Relaxed structures from a DFT study of interstitial C at the coincidence interface of Si-terminated CoSi2(111) with bcc Ta(110)

They can include metastable forms and reference structures, such as a clean host or a free molecule. Learned potentials proposed many of the starting structures, and made any amorphous part.

A periodic cell (CCo40Si80Ta64), relaxed in r2SCAN with the first 46 atoms held:
185
Lattice="-7.5171 6.51 0 -11.2757 -6.51 0 -0.9638 0.3663 21.6601" pbc="T T T"
Co -14.222 -3.535 0.444
Co -8.584 -0.28 0.444
Si -12.315 -4.67 0.644
Si -6.677 -1.415 0.644
Si -8.768 -4.629 0.677
Si -3.13 -1.374 0.677
Si -12.531 1.862 0.696
Si -6.893 5.117 0.696
Si -10.67 -1.389 0.8
Si -14.338 -1.29 0.833
Si -5.032 1.866 0.8
Si -8.7 1.965 0.833
Ta -9.664 -2.753 18.799
Ta -4.026 0.502 18.799
Ta -12.078 1.443 18.819
Ta -6.44 4.698 18.819
Ta -12.563 -4.245 18.931
Ta -6.924 -0.99 18.931
Ta -17.401 0.978 18.903
Ta -14.606 2.638 18.903
Ta -11.763 4.233 18.903
Ta -8.968 5.893 18.903
Ta -15.198 -3.142 18.991
Ta -12.2 -1.425 18.959
Ta -14.822 -0.315 18.952
Ta -9.559 0.113 18.991
Ta -6.562 1.83 18.959
Ta -9.183 2.94 18.952
Si -11.538 -5.493 20.914
Si -13.61 -2.161 20.919
Si -5.9 -2.238 20.914
Si -7.972 1.094 20.919
Si -15.421 1.192 20.938
Si -9.783 4.447 20.938
Si -9.727 -1.806 21.067
Si -11.273 0.977 21.098
Si -4.089 1.449 21.067
Si -5.635 4.232 21.098
Co -11.519 -3.186 21.329
Co -5.881 0.069 21.329
Co -7.893 -3.146 21.434
Co -13.409 0.112 21.387
Co -2.255 0.109 21.434
Co -7.771 3.367 21.387
Co -17.198 -0.037 21.517
Co -11.56 3.218 21.517
Si -10.672 -3.488 2.183
Si -6.948 -3.493 2.17
Si -16.326 -0.258 2.224
Si -12.575 -0.223 2.232
Si -5.037 -0.229 2.185
Si -1.316 -0.238 2.173
Si -10.698 3.005 2.221
Si -6.94 3.03 2.234
Si -14.583 -3.424 2.571
Si -8.951 -0.173 2.568
Co -8.829 -4.577 2.944
Co -12.618 -4.516 2.869
Co -6.978 -1.261 2.863
Co -3.201 -1.315 2.953
Co -12.608 1.944 2.965
Co -6.971 5.195 2.958
Co -14.459 -1.254 3.118
Co -10.782 -1.349 3.066
Co -5.139 1.913 3.065
Co -8.837 2.003 3.105
Si -10.732 -5.654 3.704
Si -5.099 -2.393 3.724
Si -8.824 -2.417 3.755
Si -3.197 0.841 3.772
Si -14.47 0.899 3.829
Si -8.844 4.159 3.819
Si -12.615 -2.385 3.898
Si -10.769 0.895 3.855
Si -6.982 0.874 3.857
Si -5.127 4.153 3.853
Si -12.616 -4.567 5.22
Si -6.965 -1.288 5.22
Si -8.809 -4.584 5.253
Si -10.752 -1.276 5.349
Si -3.208 -1.311 5.277
Si -12.626 1.937 5.297
Si -6.988 5.181 5.287
Si -14.482 -1.284 5.403
Si -8.88 1.982 5.386
Si -5.125 1.975 5.356
Co -10.753 -5.68 5.986
Co -5.125 -2.414 6.021
Co -8.794 -2.348 6.034
Co -3.181 0.91 6.065
Co -8.863 4.148 6.139
Co -12.604 -2.431 6.239
Co -14.486 0.889 6.161
Co -10.758 0.878 6.161
Co -7.013 0.856 6.16
Co -5.107 4.149 6.157
Si -10.633 -3.512 6.528
Si -5.057 -0.231 6.638
Si -14.546 -3.458 6.928
Si -7.003 -3.458 6.899
Si -16.404 -0.17 6.889
Si -12.63 -0.196 6.949
Si -8.898 -0.204 6.921
Si -1.362 -0.206 6.873
Si -10.768 3.07 6.875
Si -6.995 3.054 6.907
Si -10.856 -5.658 8.269
Si -5.213 -2.421 8.315
Si -8.91 -2.325 8.297
Si -3.249 0.937 8.332
Si -10.787 0.915 8.433
Si -7.181 0.93 8.415
Si -14.544 0.955 8.425
Si -8.896 4.19 8.403
Si -5.15 4.2 8.42
Si -12.884 -2.271 8.46
Co -10.985 -3.413 8.652
Co -5.271 -0.213 8.827
Co -10.808 3.164 9.224
Co -16.486 -0.025 9.267
Co -6.988 3.063 9.276
Co -14.634 -3.385 9.432
Co -7.127 -3.439 9.409
Co -12.631 -0.185 9.354
Co -8.978 -0.183 9.412
Co -1.429 -0.186 9.361
Si -3.483 -1.124 9.647
Si -9.284 -4.302 9.696
Si -10.808 -1.532 9.717
Si -5.157 1.781 9.664
Si -12.557 -4.429 9.82
Si -6.969 5.215 9.822
Si -6.942 -1.188 9.875
Si -14.633 -1.088 9.851
Si -12.61 2 9.86
Si -8.944 2.117 9.855
Ta -8.614 -2.079 11.65
Ta -5.057 -0.068 11.687
Ta -11.051 -3.489 11.824
Ta -18.832 0.188 11.827
Ta -13.62 -2.308 11.853
Ta -16.279 -1.084 11.877
C -6.826 -1.056 11.876
Ta -13.47 0.543 11.869
Ta -7.977 0.831 11.859
Ta -2.602 1.385 11.85
Ta -10.644 2.221 11.859
Ta -13.29 3.502 11.853
Ta -7.764 3.753 11.865
Ta -10.941 -0.517 11.966
Ta -15.983 1.648 11.957
Ta -5.196 2.696 11.956
Ta -10.233 4.96 11.953
Ta -6.859 -1.071 14.09
Ta -12.488 -4.313 14.224
Ta -9.706 -2.7 14.219
Ta -9.447 0.155 14.246
Ta -4.003 0.575 14.242
Ta -17.443 0.947 14.239
Ta -12.038 1.388 14.235
Ta -6.612 1.782 14.23
Ta -14.624 2.601 14.229
Ta -9.2 2.979 14.241
Ta -11.767 4.227 14.213
Ta -15.057 -3.091 14.274
Ta -12.286 -1.463 14.254
Ta -14.855 -0.257 14.267
Ta -6.386 4.612 14.257
Ta -8.94 5.857 14.252
Ta -11.112 -3.501 16.537
Ta -8.261 -1.869 16.536
Ta -5.472 -0.255 16.521
Ta -18.832 0.161 16.544
Ta -16.019 1.796 16.543
Ta -13.2 3.433 16.524
Ta -10.384 5.047 16.546
Ta -13.68 -2.275 16.6
Ta -16.251 -1.058 16.574
Ta -10.857 -0.653 16.568
Ta -13.445 0.559 16.555
Ta -8.036 0.96 16.579
Ta -2.619 1.387 16.56
Ta -10.61 2.202 16.56
Ta -5.223 2.591 16.573
Ta -7.816 3.797 16.554

A periodic cell (CCo40Si80Ta64), relaxed in r2SCAN with the first 46 atoms held:
185
Lattice="-7.5171 6.51 0 -11.2757 -6.51 0 -0.9638 0.3663 21.6601" pbc="T T T"
Co -14.222 -3.535 0.444
Co -8.584 -0.28 0.444
Si -12.315 -4.67 0.644
Si -6.677 -1.415 0.644
Si -8.768 -4.629 0.677
Si -3.13 -1.374 0.677
Si -12.531 1.862 0.696
Si -6.893 5.117 0.696
Si -10.67 -1.389 0.8
Si -14.338 -1.29 0.833
Si -5.032 1.866 0.8
Si -8.7 1.965 0.833
Ta -9.664 -2.753 18.799
Ta -4.026 0.502 18.799
Ta -12.078 1.443 18.819
Ta -6.44 4.698 18.819
Ta -12.563 -4.245 18.931
Ta -6.924 -0.99 18.931
Ta -17.401 0.978 18.903
Ta -14.606 2.638 18.903
Ta -11.763 4.233 18.903
Ta -8.968 5.893 18.903
Ta -15.198 -3.142 18.991
Ta -12.2 -1.425 18.959
Ta -14.822 -0.315 18.952
Ta -9.559 0.113 18.991
Ta -6.562 1.83 18.959
Ta -9.183 2.94 18.952
Si -11.538 -5.493 20.914
Si -13.61 -2.161 20.919
Si -5.9 -2.238 20.914
Si -7.972 1.094 20.919
Si -15.421 1.192 20.938
Si -9.783 4.447 20.938
Si -9.727 -1.806 21.067
Si -11.273 0.977 21.098
Si -4.089 1.449 21.067
Si -5.635 4.232 21.098
Co -11.519 -3.186 21.329
Co -5.881 0.069 21.329
Co -7.893 -3.146 21.434
Co -13.409 0.112 21.387
Co -2.255 0.109 21.434
Co -7.771 3.367 21.387
Co -17.198 -0.037 21.517
Co -11.56 3.218 21.517
Si -10.673 -3.488 2.184
Si -6.95 -3.497 2.171
Si -16.337 -0.254 2.218
Si -12.575 -0.229 2.23
Si -5.032 -0.241 2.178
Si -1.31 -0.242 2.167
Si -10.682 2.991 2.222
Si -6.937 3.026 2.231
Si -14.59 -3.439 2.565
Si -8.94 -0.176 2.57
Co -12.617 -4.521 2.857
Co -6.975 -1.267 2.869
Co -3.188 -1.328 2.939
Co -8.836 -4.576 2.95
Co -12.602 1.935 2.951
Co -6.971 5.194 2.962
Co -14.476 -1.258 3.093
Co -10.773 -1.346 3.06
Co -5.147 1.893 3.061
Co -8.818 1.991 3.121
Si -10.738 -5.652 3.711
Si -5.089 -2.406 3.695
Si -12.618 -2.387 3.841
Si -8.831 -2.42 3.765
Si -3.185 0.829 3.751
Si -14.475 0.898 3.802
Si -8.831 4.145 3.822
Si -5.131 4.138 3.836
Si -10.761 0.889 3.855
Si -6.976 0.858 3.906
Si -12.605 -4.546 5.21
Si -6.97 -1.329 5.22
Si -3.165 -1.342 5.245
Si -8.838 -4.573 5.274
Si -10.762 -1.288 5.347
Si -12.611 1.916 5.277
Si -5.112 1.951 5.341
Si -6.988 5.175 5.294
Si -14.514 -1.288 5.37
Si -8.842 1.947 5.407
Co -10.771 -5.676 6.004
Co -5.103 -2.438 5.971
Co -3.151 0.89 6.029
Co -12.65 -2.4 6.134
Co -8.821 -2.353 6.053
Co -14.474 0.882 6.115
Co -5.115 4.098 6.13
Co -10.745 0.876 6.166
Co -8.848 4.121 6.152
Co -6.963 0.798 6.256
Si -4.986 -0.278 6.531
Si -10.699 -3.489 6.624
Si -16.396 -0.205 6.793
Si -14.52 -3.473 6.906
Si -6.992 -3.468 6.858
Si -12.625 -0.226 6.926
Si -8.916 -0.225 6.941
Si -1.364 -0.226 6.884
Si -6.987 3.038 6.932
Si -10.766 3.065 6.895
Si -5.209 -2.395 8.248
Si -10.845 -5.741 8.306
Si -8.895 -2.338 8.326
Si -3.246 0.92 8.295
Si -12.764 -2.367 8.389
Si -14.49 0.904 8.378
Si -10.799 0.915 8.429
Si -5.13 4.115 8.398
Si -8.91 4.182 8.412
Si -7.27 0.957 8.474
Co -5.353 -0.139 8.651
Co -10.862 -3.548 8.801
Co -16.395 -0.161 9.066
Co -7.05 -3.425 9.309
Co -12.586 -0.249 9.348
Co -7.005 3.056 9.327
Co -10.866 3.211 9.281
Co -14.577 -3.455 9.389
Co -1.502 -0.241 9.39
Co -9.03 -0.166 9.458
Si -9.058 -4.455 9.569
Si -3.66 -1.056 9.682
Si -5.141 1.749 9.693
Si -10.785 -1.626 9.772
Si -14.611 -1.174 9.834
Si -6.911 -1.177 9.824
Si -12.64 1.938 9.836
Si -9 2.142 9.842
Si -6.923 5.248 9.847
Si -12.536 -4.471 9.881
Ta -10.889 -3.583 11.806
Ta -13.602 -2.364 11.84
Ta -8.311 -1.828 11.822
Ta -5.366 -0.152 11.78
Ta -2.825 1.404 11.787
Ta -13.156 3.52 11.784
Ta -16.347 -0.863 11.851
Ta -13.362 0.439 11.878
Ta -7.982 0.936 11.852
Ta -15.639 1.947 11.861
Ta -10.638 2.147 11.865
Ta -5.243 2.758 11.94
Ta -7.83 3.75 11.852
Ta -7.951 6.561 11.855
Ta -10.846 -0.623 12.009
C -17.453 1.004 12.039
Ta -10.404 4.95 11.964
Ta -12.543 -4.319 14.217
Ta -15.082 -3.06 14.24
Ta -9.646 -2.67 14.232
Ta -12.267 -1.492 14.243
Ta -6.838 -1.026 14.209
Ta -14.836 -0.241 14.246
Ta -4.073 0.6 14.223
Ta -17.433 0.997 14.206
Ta -6.638 1.81 14.243
Ta -11.818 4.221 14.239
Ta -6.422 4.644 14.244
Ta -9.417 0.162 14.281
Ta -12.01 1.357 14.253
Ta -14.548 2.645 14.268
Ta -9.232 2.992 14.262
Ta -9.035 5.849 14.307
Ta -11.109 -3.51 16.536
Ta -5.481 -0.228 16.533
Ta -13.19 3.431 16.55
Ta -13.683 -2.284 16.585
Ta -8.255 -1.857 16.558
Ta -16.259 -1.034 16.562
Ta -10.864 -0.664 16.579
Ta -18.85 0.174 16.56
Ta -13.45 0.554 16.559
Ta -8.042 0.981 16.604
Ta -2.634 1.395 16.556
Ta -16.013 1.808 16.559
Ta -10.614 2.192 16.572
Ta -5.225 2.622 16.563
Ta -7.819 3.813 16.565
Ta -10.397 5.047 16.557

A periodic cell (CCo40Si80Ta64), relaxed in r2SCAN with the first 46 atoms held:
185
Lattice="-7.5171 6.51 0 -11.2757 -6.51 0 -0.9638 0.3663 21.6601" pbc="T T T"
Co -14.222 -3.535 0.444
Co -8.584 -0.28 0.444
Si -12.315 -4.67 0.644
Si -6.677 -1.415 0.644
Si -8.768 -4.629 0.677
Si -3.13 -1.374 0.677
Si -12.531 1.862 0.696
Si -6.893 5.117 0.696
Si -10.67 -1.389 0.8
Si -14.338 -1.29 0.833
Si -5.032 1.866 0.8
Si -8.7 1.965 0.833
Ta -9.664 -2.753 18.799
Ta -4.026 0.502 18.799
Ta -12.078 1.443 18.819
Ta -6.44 4.698 18.819
Ta -12.563 -4.245 18.931
Ta -6.924 -0.99 18.931
Ta -17.401 0.978 18.903
Ta -14.606 2.638 18.903
Ta -11.763 4.233 18.903
Ta -8.968 5.893 18.903
Ta -15.198 -3.142 18.991
Ta -12.2 -1.425 18.959
Ta -14.822 -0.315 18.952
Ta -9.559 0.113 18.991
Ta -6.562 1.83 18.959
Ta -9.183 2.94 18.952
Si -11.538 -5.493 20.914
Si -13.61 -2.161 20.919
Si -5.9 -2.238 20.914
Si -7.972 1.094 20.919
Si -15.421 1.192 20.938
Si -9.783 4.447 20.938
Si -9.727 -1.806 21.067
Si -11.273 0.977 21.098
Si -4.089 1.449 21.067
Si -5.635 4.232 21.098
Co -11.519 -3.186 21.329
Co -5.881 0.069 21.329
Co -7.893 -3.146 21.434
Co -13.409 0.112 21.387
Co -2.255 0.109 21.434
Co -7.771 3.367 21.387
Co -17.198 -0.037 21.517
Co -11.56 3.218 21.517
Si -10.671 -3.491 2.182
Si -6.947 -3.497 2.17
Si -16.327 -0.261 2.224
Si -12.574 -0.232 2.231
Si -5.034 -0.239 2.181
Si -1.314 -0.244 2.168
Si -10.687 2.989 2.224
Si -6.94 3.022 2.231
Si -14.592 -3.44 2.569
Si -8.951 -0.185 2.571
Co -8.828 -4.578 2.947
Co -12.618 -4.519 2.861
Co -6.976 -1.264 2.869
Co -3.194 -1.329 2.945
Co -12.604 1.931 2.961
Co -6.971 5.186 2.955
Co -10.783 -1.355 3.07
Co -14.463 -1.268 3.115
Co -5.15 1.899 3.069
Co -8.824 1.983 3.121
Si -10.732 -5.662 3.699
Si -5.093 -2.409 3.713
Si -8.827 -2.421 3.768
Si -3.191 0.83 3.753
Si -14.47 0.888 3.82
Si -8.835 4.141 3.82
Si -12.617 -2.394 3.893
Si -10.764 0.886 3.865
Si -6.979 0.863 3.91
Si -5.13 4.142 3.852
Si -12.607 -4.577 5.204
Si -6.965 -1.317 5.214
Si -8.812 -4.596 5.253
Si -3.182 -1.347 5.252
Si -12.622 1.911 5.291
Si -6.993 5.165 5.283
Si -14.489 -1.302 5.4
Si -10.754 -1.288 5.352
Si -8.85 1.951 5.408
Si -5.124 1.968 5.353
Co -10.755 -5.699 5.983
Co -5.123 -2.443 6.004
Co -3.166 0.894 6.034
Co -8.792 -2.348 6.062
Co -14.489 0.869 6.149
Co -8.857 4.123 6.15
Co -12.606 -2.452 6.232
Co -10.748 0.867 6.18
Co -5.117 4.129 6.156
Co -6.972 0.807 6.269
Si -10.632 -3.53 6.527
Si -4.993 -0.272 6.54
Si -14.554 -3.48 6.915
Si -7.004 -3.487 6.882
Si -16.408 -0.191 6.876
Si -12.636 -0.219 6.938
Si -8.912 -0.214 6.942
Si -1.369 -0.218 6.862
Si -6.994 3.048 6.945
Si -10.775 3.063 6.894
Si -10.88 -5.679 8.267
Si -5.256 -2.431 8.293
Si -8.9 -2.332 8.327
Si -3.283 0.929 8.302
Si -12.917 -2.312 8.448
Si -14.564 0.932 8.414
Si -10.816 0.917 8.446
Si -8.933 4.214 8.401
Si -5.172 4.173 8.422
Si -7.273 0.97 8.492
Co -11.001 -3.441 8.648
Co -5.371 -0.179 8.664
Co -16.491 -0.045 9.239
Co -12.674 -0.215 9.326
Co -6.992 3.077 9.344
Co -10.884 3.202 9.264
Co -7.15 -3.477 9.439
Co -14.67 -3.447 9.42
Co -1.5 -0.204 9.377
Co -9.029 -0.129 9.501
Si -10.831 -1.547 9.641
Si -9.295 -4.325 9.676
Si -3.631 -1.067 9.651
Si -5.195 1.694 9.745
Si -12.586 -4.444 9.829
Si -14.667 -1.15 9.846
Si -12.63 1.952 9.848
Si -8.995 2.247 9.841
Si -6.994 5.256 9.817
Si -6.907 -1.209 9.876
Ta -7.621 1.129 11.675
Ta -11.014 -3.477 11.766
Ta -8.424 -1.776 11.809
Ta -5.251 -0.264 11.793
Ta -18.897 0.251 11.826
Ta -13.608 0.583 11.834
Ta -2.698 1.319 11.81
Ta -13.235 3.478 11.814
Ta -13.704 -2.365 11.869
Ta -16.332 -0.984 11.879
Ta -11.23 -0.733 11.914
C -9.405 0.168 11.946
Ta -10.586 2.057 11.865
Ta -7.784 3.899 11.89
Ta -10.333 4.963 11.926
Ta -16.028 1.793 11.977
Ta -5.16 2.736 11.97
Ta -12.519 -4.315 14.215
Ta -9.708 -2.667 14.216
Ta -6.828 -1.04 14.181
Ta -9.415 0.18 14.172
Ta -4.029 0.563 14.229
Ta -17.458 0.996 14.243
Ta -12.063 1.369 14.223
Ta -6.599 1.807 14.249
Ta -14.614 2.646 14.222
Ta -9.199 3.005 14.248
Ta -11.795 4.203 14.191
Ta -8.976 5.87 14.239
Ta -15.081 -3.077 14.29
Ta -12.336 -1.491 14.308
Ta -14.884 -0.219 14.264
Ta -6.398 4.662 14.263
Ta -11.117 -3.494 16.541
Ta -8.263 -1.846 16.538
Ta -5.475 -0.249 16.531
Ta -18.846 0.178 16.549
Ta -16.022 1.819 16.544
Ta -13.198 3.43 16.526
Ta -10.391 5.04 16.539
Ta -13.693 -2.281 16.609
Ta -16.261 -1.033 16.573
Ta -10.857 -0.646 16.569
Ta -13.451 0.563 16.556
Ta -8.036 0.98 16.593
Ta -2.629 1.38 16.552
Ta -10.611 2.192 16.553
Ta -5.224 2.604 16.579
Ta -7.82 3.813 16.558

A periodic cell (CCo40Si80Ta64), relaxed in r2SCAN with the first 46 atoms held:
185
Lattice="-7.5171 6.51 0 -11.2757 -6.51 0 -0.9638 0.3663 21.6601" pbc="T T T"
Co -14.222 -3.535 0.444
Co -8.584 -0.28 0.444
Si -12.315 -4.67 0.644
Si -6.677 -1.415 0.644
Si -8.768 -4.629 0.677
Si -3.13 -1.374 0.677
Si -12.531 1.862 0.696
Si -6.893 5.117 0.696
Si -10.67 -1.389 0.8
Si -14.338 -1.29 0.833
Si -5.032 1.866 0.8
Si -8.7 1.965 0.833
Ta -9.664 -2.753 18.799
Ta -4.026 0.502 18.799
Ta -12.078 1.443 18.819
Ta -6.44 4.698 18.819
Ta -12.563 -4.245 18.931
Ta -6.924 -0.99 18.931
Ta -17.401 0.978 18.903
Ta -14.606 2.638 18.903
Ta -11.763 4.233 18.903
Ta -8.968 5.893 18.903
Ta -15.198 -3.142 18.991
Ta -12.2 -1.425 18.959
Ta -14.822 -0.315 18.952
Ta -9.559 0.113 18.991
Ta -6.562 1.83 18.959
Ta -9.183 2.94 18.952
Si -11.538 -5.493 20.914
Si -13.61 -2.161 20.919
Si -5.9 -2.238 20.914
Si -7.972 1.094 20.919
Si -15.421 1.192 20.938
Si -9.783 4.447 20.938
Si -9.727 -1.806 21.067
Si -11.273 0.977 21.098
Si -4.089 1.449 21.067
Si -5.635 4.232 21.098
Co -11.519 -3.186 21.329
Co -5.881 0.069 21.329
Co -7.893 -3.146 21.434
Co -13.409 0.112 21.387
Co -2.255 0.109 21.434
Co -7.771 3.367 21.387
Co -17.198 -0.037 21.517
Co -11.56 3.218 21.517
Si -10.674 -3.485 2.181
Si -6.953 -3.49 2.168
Si -16.33 -0.256 2.223
Si -12.58 -0.225 2.23
Si -5.034 -0.231 2.182
Si -1.311 -0.237 2.168
Si -10.689 2.999 2.223
Si -6.94 3.03 2.231
Si -14.593 -3.43 2.569
Si -8.955 -0.172 2.569
Co -8.833 -4.572 2.945
Co -12.617 -4.511 2.864
Co -6.983 -1.253 2.862
Co -3.192 -1.318 2.945
Co -12.611 1.94 2.955
Co -6.971 5.194 2.961
Co -14.468 -1.26 3.117
Co -10.788 -1.345 3.066
Co -5.15 1.908 3.07
Co -8.826 1.997 3.12
Si -10.733 -5.653 3.706
Si -5.097 -2.397 3.698
Si -8.832 -2.413 3.754
Si -3.19 0.841 3.758
Si -14.476 0.898 3.817
Si -8.834 4.152 3.825
Si -12.62 -2.382 3.895
Si -10.77 0.899 3.852
Si -6.982 0.874 3.905
Si -5.132 4.151 3.861
Si -12.604 -4.557 5.21
Si -6.976 -1.303 5.207
Si -3.176 -1.329 5.25
Si -8.822 -4.579 5.252
Si -10.765 -1.268 5.349
Si -12.633 1.928 5.283
Si -6.992 5.181 5.293
Si -14.498 -1.285 5.399
Si -8.85 1.969 5.404
Si -5.122 1.985 5.351
Co -10.756 -5.68 5.995
Co -5.127 -2.424 5.979
Co -8.811 -2.334 6.039
Co -3.159 0.917 6.043
Co -14.497 0.885 6.144
Co -12.616 -2.426 6.241
Co -10.756 0.895 6.157
Co -8.857 4.14 6.158
Co -5.118 4.138 6.176
Co -6.968 0.823 6.259
Si -10.641 -3.508 6.542
Si -4.994 -0.258 6.515
Si -14.547 -3.454 6.916
Si -7.019 -3.459 6.865
Si -16.409 -0.175 6.892
Si -12.635 -0.191 6.927
Si -8.923 -0.195 6.927
Si -1.367 -0.204 6.877
Si -10.784 3.085 6.884
Si -7.002 3.06 6.954
Si -10.869 -5.645 8.277
Si -5.268 -2.396 8.261
Si -8.929 -2.294 8.307
Si -3.284 0.976 8.308
Si -14.574 0.968 8.405
Si -10.826 0.962 8.425
Si -8.945 4.215 8.415
Si -5.167 4.18 8.44
Si -12.91 -2.279 8.462
Si -7.297 0.992 8.475
Co -5.395 -0.142 8.626
Co -10.995 -3.404 8.673
Co -12.648 -0.166 9.31
Co -1.487 -0.169 9.343
Co -16.486 -0.023 9.27
Co -10.898 3.232 9.255
Co -7.162 -3.416 9.362
Co -7.029 3.067 9.362
Co -14.677 -3.395 9.485
Co -9.052 -0.114 9.454
Si -3.667 -1.026 9.612
Si -9.283 -4.3 9.697
Si -10.828 -1.499 9.681
Si -5.194 1.723 9.705
Si -6.96 -1.158 9.829
Si -14.614 -1.08 9.848
Si -12.688 1.999 9.824
Si -6.957 5.227 9.788
Si -12.574 -4.39 9.864
Si -9.032 2.199 9.871
Ta -18.525 0.4 11.665
Ta -10.973 -3.369 11.788
Ta -13.617 -2.39 11.846
Ta -8.345 -1.885 11.817
Ta -5.407 -0.168 11.768
Ta -7.984 0.937 11.831
Ta -2.639 1.189 11.788
Ta -10.697 2.072 11.845
Ta -13.303 3.444 11.842
Ta -16.184 -1.116 11.879
Ta -13.421 0.481 11.881
Ta -15.896 1.757 11.943
Ta -7.893 3.931 11.862
Ta -10.661 4.769 11.896
Ta -10.866 -0.618 11.982
Ta -5.245 2.654 11.975
C -8.966 5.877 12.015
Ta -12.471 -4.314 14.19
Ta -15.059 -3.12 14.246
Ta -9.666 -2.679 14.235
Ta -6.878 -1.046 14.207
Ta -4.065 0.553 14.21
Ta -17.398 0.983 14.228
Ta -6.648 1.795 14.22
Ta -9.24 2.994 14.24
Ta -6.373 4.634 14.236
Ta -8.957 5.873 14.181
Ta -12.275 -1.492 14.254
Ta -14.838 -0.278 14.261
Ta -9.426 0.17 14.264
Ta -12.039 1.351 14.261
Ta -14.604 2.605 14.261
Ta -11.859 4.196 14.286
Ta -11.113 -3.506 16.533
Ta -5.477 -0.246 16.54
Ta -18.825 0.171 16.546
Ta -2.621 1.373 16.539
Ta -16.018 1.796 16.55
Ta -7.816 3.821 16.547
Ta -10.385 5.051 16.55
Ta -13.684 -2.3 16.595
Ta -8.266 -1.857 16.554
Ta -16.251 -1.057 16.571
Ta -10.861 -0.659 16.579
Ta -13.452 0.538 16.559
Ta -8.039 0.982 16.59
Ta -10.611 2.203 16.568
Ta -5.224 2.598 16.561
Ta -13.21 3.422 16.555
